Relaxed surfaces of SrPt3Cu2 (P6/mmm)

Miller indices refer to the conventional cell with roughly a = 5.4 Å, c = 4.1 Å. A slab's termination, or an adsorbate's site, needn't be the most stable one. Unless it was free, the lattice is the bulk crystal's, which may come from another functional.

A (0001) slab (16 Cu, 24 Pt and 8 Sr atoms), relaxed in PBEsol:
48
Lattice="5.3815 0 0 0 9.321 0 0 0 31.7389" pbc="T T F"
Cu 0 6.378 7.776
Cu 2.691 7.368 7.755
Sr 0 0.149 8.112
Pt 2.691 0.024 9.645
Pt 0 4.646 9.714
Pt 1.356 2.353 9.793
Pt 4.025 2.353 9.793
Pt 1.333 7.023 9.803
Pt 4.048 7.023 9.803
Sr 2.691 4.655 11.669
Cu 2.691 1.488 11.779
Cu 0 3.141 11.793
Cu 0 6.16 11.798
Cu 2.691 7.817 11.795
Sr 0 0.022 11.866
Pt 1.349 2.332 13.816
Pt 4.033 2.332 13.816
Pt 1.346 6.99 13.819
Pt 4.036 6.99 13.819
Pt 0 4.659 13.855
Pt 2.691 9.319 13.86
Sr 2.691 4.658 15.834
Cu 2.691 1.582 15.87
Cu 0 3.068 15.867
Cu 0 6.243 15.869
Cu 2.691 7.729 15.872
Sr 0 9.318 15.905
Pt 1.345 2.329 17.92
Pt 4.037 2.329 17.92
Pt 0 4.659 17.879
Pt 1.342 6.993 17.923
Pt 4.04 6.993 17.923
Pt 2.691 9.32 17.884
Cu 2.691 1.499 19.94
Cu 0 3.157 19.943
Sr 2.691 4.683 19.873
Cu 2.691 7.802 19.946
Cu 0 6.148 19.96
Sr 0 9.316 20.07
Pt 1.358 2.362 21.936
Pt 4.024 2.362 21.936
Pt 1.335 7.014 21.946
Pt 4.047 7.014 21.946
Pt 2.691 9.306 22.025
Pt 0 4.685 22.094
Sr 2.691 4.809 23.627
Cu 2.691 1.717 23.963
Cu 0 2.708 23.983

A (11-21) slab (10 Cu, 15 Pt and 5 Sr atoms), relaxed in PBEsol with the first 12 atoms held:
30
Lattice="6.7561 0 0 0.3263 6.7483 0 0 0 25.5116" pbc="T T F"
Pt 4.776 4.551 11.071
Cu 4.613 0.104 12.194
Sr 2.47 2.353 12.194
Pt 5.848 2.353 12.194
Cu 0.326 4.602 12.194
Pt 2.633 5.727 12.194
Pt 0.163 0.155 13.318
Cu 2.47 0.207 14.441
Pt 4.776 1.332 14.441
Cu 0.326 2.457 14.441
Pt 1.561 4.706 14.441
Sr 4.939 4.706 14.441
Pt 4.483 0.974 7.779
Cu 6.775 1.978 7.755
Pt 1.189 4.431 7.779
Sr 4.681 4.46 7.781
Cu 2.303 6.671 7.755
Pt 2.322 2.212 8.778
Pt 3.344 0.012 9.963
Cu 4.609 2.259 9.951
Pt 0.173 3.339 9.963
Cu 2.479 4.494 9.951
Sr 7.071 6.738 10.017
Pt 2.565 2.444 15.648
Pt 3.756 0.268 16.616
Pt 0.449 3.738 16.616
Sr 0.313 0.298 16.708
Cu 4.854 2.632 16.711
Cu 2.863 4.721 16.711
Pt 5.184 4.94 17.598

A (20-21) slab (24 Cu, 36 Pt and 12 Sr atoms), relaxed in PBEsol:
72
Lattice="9.7827 0 0 -2.9604 10.3479 0 0 0 27.5443" pbc="T T F"
Sr 6.735 10.322 7.969
Cu 1.952 8.978 8.396
Cu 3.319 3.738 8.493
Pt 0.983 2.987 8.748
Pt 6.613 0.535 8.829
Pt 5.742 3.012 8.795
Pt 4.974 5.665 8.785
Pt 4.41 8.221 8.818
Pt -0.453 8.361 8.788
Cu 8.197 2.53 9.099
Cu 6.835 7.368 9.063
Sr 3.488 0.977 9.743
Sr 1.903 6.174 9.713
Cu 6.962 4.792 10.107
Cu 5.281 9.92 10.524
Pt 0.192 1.459 10.746
Pt -0.454 4.073 10.747
Pt -1.211 6.652 10.744
Pt -2.051 9.2 10.736
Pt 4.411 4.08 10.808
Pt 2.857 9.196 10.754
Cu 1.978 3.337 11.035
Cu 0.418 8.56 11.136
Sr 5.359 7.078 11.723
Sr 6.808 2.006 11.766
Cu 1.953 0.532 12.369
Cu 0.415 5.736 12.507
Pt 7.744 5.015 12.691
Pt 3.641 2.433 12.759
Pt 2.86 5.023 12.765
Pt 2.138 7.607 12.781
Pt 1.439 10.213 12.778
Pt 6.338 10.212 12.797
Cu 3.891 9.483 13.059
Cu 5.308 4.341 13.158
Sr 0.479 2.915 13.743
Sr -1.058 8.114 13.802
Cu 3.896 6.688 14.386
Cu 5.313 1.546 14.486
Pt 2.865 0.817 14.748
Pt 7.764 0.816 14.767
Pt 7.066 3.423 14.764
Pt 6.344 6.006 14.779
Pt 5.563 8.596 14.785
Pt 1.46 6.015 14.854
Cu -0.994 5.293 15.037
Cu 0.429 0.149 15.175
Sr 3.845 3.951 15.821
Sr 2.396 9.023 15.778
Cu 8.786 2.47 16.408
Cu 7.226 7.692 16.509
Pt 4.793 6.949 16.736
Pt 1.472 1.829 16.809
Pt 6.347 1.833 16.79
Pt 0.632 4.377 16.8
Pt -0.125 6.956 16.797
Pt -0.771 9.57 16.799
Cu 3.922 1.109 17.02
Cu 2.242 6.237 17.438
Sr 7.301 4.855 17.831
Sr 5.716 10.053 17.801
Cu 1.007 8.499 18.445
Cu 2.369 3.661 18.482
Pt 5.551 0.147 18.716
Pt 4.794 2.808 18.727
Pt 3.462 8.018 18.749
Pt -0.126 2.668 18.757
Pt 4.23 5.364 18.759
Pt -1.562 8.042 18.796
Cu 7.252 2.052 19.149
Cu 5.884 7.291 19.051
Sr 2.469 0.707 19.576

A (10-10) slab (6 Cu, 9 Pt and 3 Sr atoms), relaxed in PBEsol with the first 6 atoms held:
18
Lattice="4.0847 0 0 0 5.3815 0 0 0 27.8281" pbc="T T F"
Pt 2.042 0 12.361
Sr 0 2.691 12.361
Cu 0 0 13.914
Pt 2.042 1.345 14.691
Pt 2.042 4.036 14.691
Cu 0 2.691 15.468
Pt 2.042 2.691 7.712
Sr 0 0 7.797
Cu 0 2.691 9.237
Pt 2.042 1.347 10.033
Pt 2.042 4.034 10.033
Cu 0 0 10.823
Sr 0 0 17.007
Pt 2.042 2.691 17.005
Cu 0 2.691 18.846
Pt 2.042 1.314 19.272
Pt 2.042 4.068 19.272
Cu 0 0 19.937

A (11-21) slab (20 Cu, 30 Pt and 10 Sr atoms), relaxed in PBEsol:
60
Lattice="6.7561 0 0 -0.6526 13.4965 0 0 0 26.6352" pbc="T T F"
Pt 6.5 0.246 7.936
Cu 2.065 0.021 8.801
Sr 4.317 2.327 8.821
Cu 6.166 11.421 8.817
Pt 0.851 2.336 8.906
Cu 6.468 4.784 8.869
Pt 4.178 5.799 8.911
Cu 1.655 6.811 8.882
Pt 0.519 9.029 8.911
Sr 4.003 9.057 8.888
Pt 3.826 12.523 8.908
Pt 2.024 4.53 9.861
Pt 1.7 11.232 9.89
Sr 0.011 0.002 11.085
Cu 2.166 2.276 11.073
Pt -0.148 3.428 11.074
Cu 4.28 4.481 11.071
Pt 3.024 6.732 11.095
Cu 1.818 8.983 11.083
Pt -0.488 10.142 11.086
Cu 3.954 11.238 11.086
Pt 2.683 13.49 11.067
Sr 6.413 6.751 11.16
Pt 4.481 2.177 12.15
Pt 4.124 8.936 12.198
Pt 2.322 1.026 13.309
Cu 0.029 2.16 13.294
Sr 2.143 4.395 13.318
Pt 5.521 4.395 13.318
Cu 4.258 6.63 13.341
Pt 1.965 7.764 13.326
Cu -0.321 8.914 13.338
Sr 1.817 11.143 13.318
Pt 5.195 11.143 13.318
Cu 3.955 13.373 13.297
Pt -0.49 13.35 14.437
Pt -0.194 6.613 14.485
Sr 4.629 2.039 15.476
Pt 1.262 2.059 15.54
Cu -0.32 11.049 15.549
Pt 4.122 12.145 15.549
Cu 0.007 4.309 15.564
Pt 4.434 5.363 15.561
Cu 2.12 6.514 15.563
Pt 0.951 8.797 15.568
Sr 4.276 8.788 15.55
Cu 1.816 13.304 15.552
Pt 1.934 11.055 16.745
Pt 2.263 4.261 16.774
Pt 0.108 2.991 17.725
Pt 3.436 6.454 17.729
Pt -0.192 9.764 17.727
Sr -0.369 13.23 17.747
Pt 3.115 13.258 17.724
Cu 2.632 1.979 17.753
Cu 4.575 4.007 17.766
Sr -0.03 6.464 17.814
Cu 2.222 8.77 17.835
Cu 4.224 10.866 17.818
Pt 4.543 8.545 18.699

A (10-11) slab (10 Cu, 15 Pt and 5 Sr atoms), relaxed in PBEsol with the first 11 atoms held:
30
Lattice="5.3815 0 0 2.6908 6.1972 0 0 0 29.7353" pbc="T T F"
Pt 2.691 1.346 12.308
Cu 2.691 3.861 12.82
Sr 5.382 2.692 13.844
Pt 4.036 5.791 13.844
Pt 6.727 5.791 13.844
Cu 2.691 1.524 14.868
Pt 2.691 4.038 15.38
Cu 5.382 0.356 15.892
Pt 1.345 2.286 16.916
Pt 4.036 2.286 16.916
Sr 5.382 5.385 16.916
Pt 1.322 0.36 7.81
Pt 4.06 0.36 7.81
Sr 2.691 3.592 7.821
Cu 5.382 2.26 8.742
Pt 5.382 4.788 9.186
Cu 2.691 1.149 9.771
Sr 5.382 0.003 10.795
Pt 1.355 3.109 10.756
Pt 4.027 3.109 10.756
Cu 5.382 5.029 11.784
Cu 2.691 4.216 17.933
Pt 5.382 0.541 18.469
Cu 5.382 3.064 18.914
Sr 2.691 1.911 20.008
Pt 4.023 4.985 19.98
Pt 6.74 4.985 19.98
Cu 5.382 0.655 21.114
Pt 5.382 3.124 21.372
Cu 5.382 5.63 21.965

A (21-32) slab (32 Cu, 48 Pt and 16 Sr atoms), relaxed in PBEsol:
96
Lattice="6.7561 0 0 -3.1222 22.7355 0 0 0 26.0713" pbc="T T F"
Pt 2.71 20.944 7.838
Sr -0.731 20.986 7.932
Cu -0.316 11.927 8.123
Cu 4.737 0.381 8.273
Pt 4.053 12.882 8.419
Pt 2.237 1.399 8.512
Pt -0.07 6.947 8.542
Pt 1.657 18.569 8.514
Cu -0.045 2.41 8.624
Cu 1.741 13.772 8.567
Pt 0.722 16.202 9.049
Sr 3.888 16.155 8.986
Sr 2.136 4.758 9.101
Pt 5.549 4.762 9.211
Cu 4.368 7.059 9.459
Cu -0.608 18.281 9.522
Pt -0.53 13.864 9.634
Pt 4.421 2.417 9.688
Cu -0.435 9.086 9.748
Pt 3.85 19.436 9.68
Pt 1.924 7.932 9.8
Cu 1.536 20.586 10.018
Pt -1.512 11.349 10.271
Sr 1.85 11.265 10.328
Sr 0.006 0.039 10.497
Pt 3.4 0.029 10.464
Cu 3.938 13.554 10.783
Cu 2.185 2.245 10.904
Pt 4.067 9.032 10.996
Pt 1.637 14.66 10.991
Pt -0.81 20.369 11.045
Pt -0.163 3.25 11.088
Cu -0.667 15.853 11.164
Cu 4.275 4.31 11.401
Sr -0.367 6.601 11.734
Pt 3.132 6.567 11.706
Pt -1.928 17.995 11.681
Sr 1.503 17.998 11.708
Cu 3.635 20.213 12.149
Cu 1.826 8.727 12.197
Pt -0.455 9.901 12.258
Pt 3.796 15.61 12.292
Pt 1.933 4.269 12.43
Pt 1.328 21.295 12.441
Cu 4.036 11.076 12.542
Cu -0.983 22.375 12.651
Sr -0.625 13.267 12.916
Pt 2.713 13.23 12.973
Pt 0.921 1.863 13.098
Sr 4.259 1.826 13.155
Cu 1.495 15.453 13.42
Cu -0.402 4.017 13.529
Pt 1.701 10.823 13.641
Pt -0.816 16.534 13.63
Pt 4.089 5.191 13.814
Pt 3.472 22.218 13.779
Cu 1.808 6.366 13.874
Cu 3.633 17.616 13.922
Sr 4.001 8.492 14.337
Pt 0.502 8.526 14.365
Sr -0.991 19.83 14.364
Pt 2.44 19.833 14.39
Cu -0.641 10.783 14.671
Cu 1.178 21.975 14.907
Pt 3.797 11.843 14.983
Pt 1.321 17.459 15.026
Pt 1.997 0.432 15.08
Pt -0.433 6.061 15.075
Cu 1.449 12.848 15.168
Cu 6.452 1.538 15.288
Pt 0.234 15.063 15.607
Sr 3.628 15.054 15.574
Sr 1.784 3.827 15.743
Pt 5.146 3.744 15.8
Cu -1.024 17.242 16.053
Cu 4.069 6.007 16.324
Pt 1.71 7.161 16.272
Pt 4.164 1.229 16.438
Pt -0.787 12.676 16.384
Pt 3.417 18.393 16.392
Cu 1.119 19.547 16.55
Cu -0.734 8.034 16.612
Pt 4.841 10.331 16.861
Sr 1.498 10.335 16.971
Pt -0.21 21.626 17.022
Sr 3.38 21.673 17.085
Cu 3.679 12.683 17.447
Cu 1.893 1.321 17.504
Pt 3.704 8.146 17.529
Pt 1.397 13.693 17.559
Pt -1.146 19.259 17.557
Pt 6.337 2.211 17.652
Cu -1.103 14.712 17.799
Cu 3.95 3.165 17.948
Sr 1.243 16.842 18.139
Pt -2.198 16.885 18.233

A (30-31) slab (32 Cu, 48 Pt and 16 Sr atoms), relaxed in PBEsol:
96
Lattice="10.763 0 0 2.6908 13.1105 0 0 0 27.0163" pbc="T T F"
Pt 10.763 11.249 7.805
Cu 2.678 4.309 8.509
Cu 8.086 4.315 8.515
Pt 4.073 6.436 8.53
Pt 6.693 6.441 8.538
Pt 9.452 6.481 8.547
Pt 12.072 6.479 8.541
Cu 10.767 8.688 8.462
Sr 8.14 13.045 8.564
Sr 13.387 13.053 8.561
Cu 5.378 8.612 8.668
Pt 2.689 1.927 9.179
Pt 8.075 1.939 9.186
Cu 2.736 8.273 9.609
Cu 8.031 8.275 9.617
Sr 5.384 3.902 9.938
Sr 10.76 3.917 9.939
Pt 4.075 10.41 9.896
Pt 6.689 10.408 9.898
Pt 9.402 10.385 9.869
Pt 12.127 10.385 9.865
Cu 5.381 12.548 9.921
Cu 10.766 12.568 9.944
Pt 2.694 5.752 10.666
Pt 8.069 5.757 10.675
Pt 1.345 1.088 11.336
Pt 4.037 1.087 11.337
Cu 2.692 3.284 11.325
Cu 8.071 3.284 11.323
Sr 10.762 7.647 11.294
Pt 6.73 1.087 11.367
Pt 9.414 1.089 11.368
Sr 5.384 7.615 11.368
Cu 2.685 11.993 11.355
Cu 8.079 11.99 11.36
Pt 2.669 9.503 12
Pt 8.095 9.499 12.006
Cu 5.376 2.717 12.832
Cu 10.768 2.715 12.833
Pt 1.335 4.893 12.795
Pt 4.045 4.894 12.804
Pt 6.724 4.889 12.81
Pt 9.422 4.888 12.8
Cu 2.681 7.079 12.796
Cu 8.083 7.074 12.82
Sr 5.381 11.413 12.775
Sr 10.764 11.411 12.777
Pt 5.365 0.253 13.509
Pt 10.78 0.251 13.507
Sr 2.691 2.202 14.242
Sr 8.072 2.204 14.239
Cu 5.392 6.536 14.22
Cu 10.752 6.541 14.196
Pt 4.028 8.721 14.212
Pt 6.738 8.722 14.221
Pt 9.413 8.727 14.216
Pt 12.111 8.726 14.207
Cu 2.696 10.898 14.184
Cu 8.067 10.9 14.183
Pt 5.404 4.112 15.016
Pt 10.74 4.116 15.01
Sr 2.688 6 15.648
Pt 9.421 12.526 15.649
Pt 12.105 12.528 15.649
Cu 5.388 1.621 15.662
Cu 10.757 1.624 15.657
Sr 8.073 5.968 15.722
Cu 5.38 10.331 15.691
Cu 10.764 10.331 15.694
Pt 4.036 12.528 15.679
Pt 6.728 12.527 15.68
Pt 10.766 7.857 16.341
Pt 5.379 7.863 16.351
Cu 8.07 1.047 17.073
Cu 2.691 1.067 17.095
Pt 1.383 3.207 17.118
Pt 3.997 3.205 17.12
Pt 9.433 3.23 17.148
Sr 2.688 9.713 17.078
Sr 8.075 9.698 17.077
Pt 6.708 3.23 17.152
Cu 5.337 5.342 17.408
Cu 10.805 5.34 17.399
Pt 5.383 11.688 17.837
Pt 10.76 11.676 17.83
Cu 2.694 5.002 18.348
Sr 5.448 0.562 18.456
Sr 10.696 0.57 18.453
Pt 6.764 7.136 18.476
Pt 9.383 7.134 18.469
Pt 3.999 7.179 18.486
Pt 12.142 7.174 18.479
Cu 5.395 9.306 18.508
Cu 10.749 9.3 18.501
Cu 8.068 4.927 18.554
Pt 8.072 2.366 19.212

A (21-32) slab (16 Cu, 24 Pt and 8 Sr atoms), relaxed in PBEsol with the first 19 atoms held:
48
Lattice="6.7561 0 0 1.817 11.3678 0 0 0 25.6266" pbc="T T F"
Cu 2.143 2.205 10.812
Pt 6.593 3.308 11.035
Pt 4.123 8.991 11.035
Cu 4.287 4.41 11.257
Pt 3.052 6.615 11.702
Sr 6.43 6.615 11.702
Cu 1.817 8.82 12.146
Pt 1.98 4.239 12.369
Pt 6.267 9.923 12.369
Cu 3.96 11.025 12.591
Pt 0.908 1.862 13.036
Sr 4.287 1.862 13.036
Cu 6.43 4.068 13.48
Pt 4.123 5.17 13.703
Pt 8.41 10.854 13.703
Cu 1.817 6.273 13.925
Sr 3.96 8.478 14.37
Pt 7.338 8.478 14.37
Cu 6.104 10.683 14.814
Pt 7.657 9.55 7.831
Sr 4.207 9.587 7.907
Cu 4.759 0.388 8.216
Pt 2.273 1.39 8.43
Pt 6.605 7.153 8.497
Cu 6.74 2.389 8.601
Sr 2.091 4.79 9.046
Pt 5.652 4.796 9.084
Cu 4.343 6.9 9.519
Pt 4.434 2.439 9.636
Pt 2.034 8.027 9.677
Cu 6.457 9.175 9.977
Pt 3.399 0.014 10.39
Sr 6.752 0.008 10.447
Pt 1.98 0.454 15.022
Pt 6.305 6.06 15.071
Cu 6.416 1.516 15.219
Pt 5.159 3.723 15.691
Sr 1.788 3.763 15.702
Cu 4.034 5.933 16.282
Pt 1.693 7.107 16.307
Pt 4.137 1.285 16.407
Cu 6.032 8.044 16.597
Pt 4.806 10.302 16.934
Sr 8.265 10.327 17.037
Cu 1.868 1.266 17.473
Pt 3.72 8.069 17.527
Pt 6.345 2.211 17.583
Cu 4.022 3.297 17.872

A (21-31) slab (28 Cu, 42 Pt and 14 Sr atoms), relaxed in PBEsol:
84
Lattice="9.7827 0 0 -3.8618 12.9487 0 0 0 26.7226" pbc="T T F"
Pt -0.386 2.414 7.825
Cu 7.706 4.234 8.157
Cu 5.834 10.774 8.23
Sr 6.369 1.472 8.585
Pt 0.385 4.845 8.622
Pt 5.384 4.88 8.573
Sr 4.328 7.967 8.625
Pt 3.464 11.325 8.554
Pt -1.54 11.345 8.664
Cu 2.837 5.191 9.05
Cu 0.933 11.657 9.024
Pt 3.204 0.68 9.428
Cu 1.613 2.733 9.365
Pt 1.216 7.152 9.391
Cu -0.352 9.273 9.457
Sr 0.047 0.104 10.12
Pt 3.982 3.186 10.09
Sr -1.873 6.529 10.144
Pt 2.062 9.654 10.094
Pt -0.93 3.229 10.225
Pt -2.818 9.673 10.16
Cu 6.406 3.816 10.645
Cu 4.508 10.296 10.606
Pt 2.719 12.156 10.945
Pt 4.632 5.671 10.955
Cu 4.883 1.117 11.254
Cu 2.914 7.554 11.252
Pt 2.418 1.731 11.737
Pt 7.329 1.672 11.741
Sr 1.474 4.883 11.742
Pt 5.39 8.138 11.696
Pt 0.483 8.192 11.722
Sr -0.443 11.377 11.748
Cu -1.959 8.69 12.319
Cu -0.022 2.228 12.351
Pt 8.071 4.146 12.569
Pt 6.129 10.6 12.551
Cu 6.364 6.032 12.838
Cu 4.44 12.501 12.826
Sr 2.967 9.825 13.344
Pt 0.965 0.118 13.361
Pt 5.857 0.118 13.361
Sr 4.885 3.359 13.379
Pt -0.965 6.592 13.361
Pt 3.926 6.592 13.361
Cu 3.412 0.683 13.896
Cu 1.488 7.152 13.884
Pt 1.723 2.584 14.172
Pt -0.219 9.038 14.154
Cu 0.028 4.494 14.404
Cu -1.908 10.956 14.372
Sr 8.295 1.807 14.975
Pt 2.461 5.047 15.026
Pt 7.369 4.992 15
Sr 6.378 8.301 14.98
Pt 0.523 11.512 14.982
Pt 5.434 11.453 14.985
Cu 4.937 5.63 15.47
Cu 2.969 12.067 15.469
Pt 5.132 1.028 15.778
Pt 3.22 7.513 15.768
Cu 3.343 2.888 16.117
Cu 1.446 9.368 16.078
Pt -1.001 9.955 16.497
Sr 1.884 0.132 16.602
Pt 0.887 3.512 16.563
Pt 5.79 3.53 16.629
Sr -0.058 6.655 16.579
Pt 3.869 9.999 16.632
Cu 8.204 3.911 17.265
Pt 6.636 6.032 17.332
Pt 4.647 12.504 17.295
Cu 6.239 10.451 17.358
Cu 6.919 1.528 17.699
Cu 5.015 7.993 17.673
Pt -0.391 1.839 18.058
Sr 3.524 5.217 18.098
Pt -2.316 8.339 18.101
Pt 2.468 8.304 18.15
Sr 1.483 11.712 18.137
Pt 4.388 1.859 18.169
Cu 2.017 2.41 18.492
Cu 0.146 8.95 18.565
Pt -1.544 10.77 18.897

A (20-21) slab (12 Cu, 18 Pt and 6 Sr atoms), relaxed in PBEsol with the first 12 atoms held:
36
Lattice="5.3815 0 0 2.6908 9.4053 0 0 0 26.8697" pbc="T T F"
Sr 5.382 7.096 11.748
Cu 5.382 2.008 12.423
Pt 1.345 4.167 12.76
Pt 4.036 4.167 12.76
Pt 2.691 8.87 12.76
Cu 2.691 6.326 13.097
Sr 2.691 1.239 13.772
Cu 5.382 5.556 14.447
Pt 5.382 3.013 14.784
Pt 4.036 7.715 14.784
Pt 6.727 7.715 14.784
Cu 5.382 0.469 15.122
Sr 2.69 9.4 7.927
Cu 2.69 4.285 8.387
Pt 2.691 1.811 8.719
Pt 4.061 6.462 8.76
Pt 6.7 6.462 8.761
Cu 5.38 8.588 9.083
Sr 5.381 3.64 9.759
Cu 2.691 7.846 10.428
Pt 1.345 0.621 10.725
Pt 4.035 0.619 10.726
Pt 2.691 5.307 10.739
Cu 2.691 2.777 11.07
Sr 2.692 4.795 15.808
Cu 5.382 9.074 16.474
Pt 5.382 6.535 16.745
Pt 1.346 1.848 16.784
Pt 4.037 1.848 16.786
Cu 5.383 3.909 17.361
Sr 2.691 8.38 17.866
Cu 2.689 3.326 18.422
Pt 2.69 0.687 18.743
Pt 3.998 5.509 18.735
Pt 6.767 5.512 18.735
Cu 5.381 7.632 19.056

A (21-30) slab (24 Cu, 36 Pt and 12 Sr atoms), relaxed in PBEsol:
72
Lattice="8.1694 0 0 0 14.2381 0 0 0 25.9691" pbc="T T F"
Pt 6.126 2.031 7.892
Sr 4.091 9.128 8.037
Cu 4.084 5.83 8.406
Cu 0.004 6.193 8.577
Pt 6.225 4.586 8.69
Pt 2.161 11.762 8.656
Pt 6.005 11.791 8.663
Cu 4.05 3.236 8.779
Pt 1.952 4.613 8.782
Cu 0.042 3.028 8.941
Sr 4.116 0.047 9.372
Pt 5.996 7.045 9.536
Pt 2.179 7.086 9.522
Sr 8.107 14.17 9.478
Cu 8.166 11.041 9.788
Cu 4.084 11.26 10.215
Pt 2.1 2.521 10.316
Cu 8.166 8.171 10.288
Pt 6.096 9.66 10.344
Pt 6.087 2.545 10.41
Pt 2.069 9.662 10.351
Cu 4.089 8.156 10.853
Pt 1.953 12.183 11.236
Pt 6.212 12.189 11.245
Sr 4.083 5.035 11.282
Sr 8.161 5.123 11.302
Cu 0.011 2.052 11.742
Cu 4.08 1.968 11.818
Pt 2.02 0.485 12.062
Pt 6.149 0.498 12.114
Pt 1.942 7.671 12.118
Pt 6.232 7.675 12.125
Cu 4.084 13.199 12.25
Cu 0.002 13.195 12.519
Sr 8.168 10.132 12.862
Pt 2.043 3.025 12.975
Pt 6.128 3.077 12.994
Sr 4.083 10.208 13.107
Cu 4.087 7.145 13.45
Cu 8.169 7.141 13.719
Pt 2.148 12.665 13.844
Pt 2.064 5.605 13.855
Pt 6.104 5.617 13.907
Pt 6.027 12.669 13.851
Cu 4.096 4.05 14.227
Cu 8.165 4.134 14.151
Sr 4.076 0.979 14.667
Sr 8.168 1.067 14.687
Pt 2.127 8.151 14.724
Pt 6.037 8.157 14.733
Cu 0.005 12.184 15.116
Pt 2.002 3.557 15.559
Pt 2.011 10.68 15.626
Pt 6.153 10.678 15.618
Pt 6.185 3.581 15.653
Cu 4.081 12.169 15.681
Cu 8.168 9.081 15.754
Cu 4.081 9.3 16.181
Pt 1.911 13.295 16.433
Pt 6.264 13.255 16.447
Sr 4.023 6.171 16.491
Sr 0.032 6.055 16.597
Cu 4.127 3.074 17.028
Pt 6.036 1.489 17.187
Cu 8.135 2.866 17.19
Pt 2.14 1.516 17.279
Pt 1.921 8.549 17.306
Pt 6.246 8.578 17.313
Cu 4.088 14.147 17.392
Cu 0 0.272 17.563
Sr 0.007 11.212 17.932
Pt 2.041 4.071 18.077
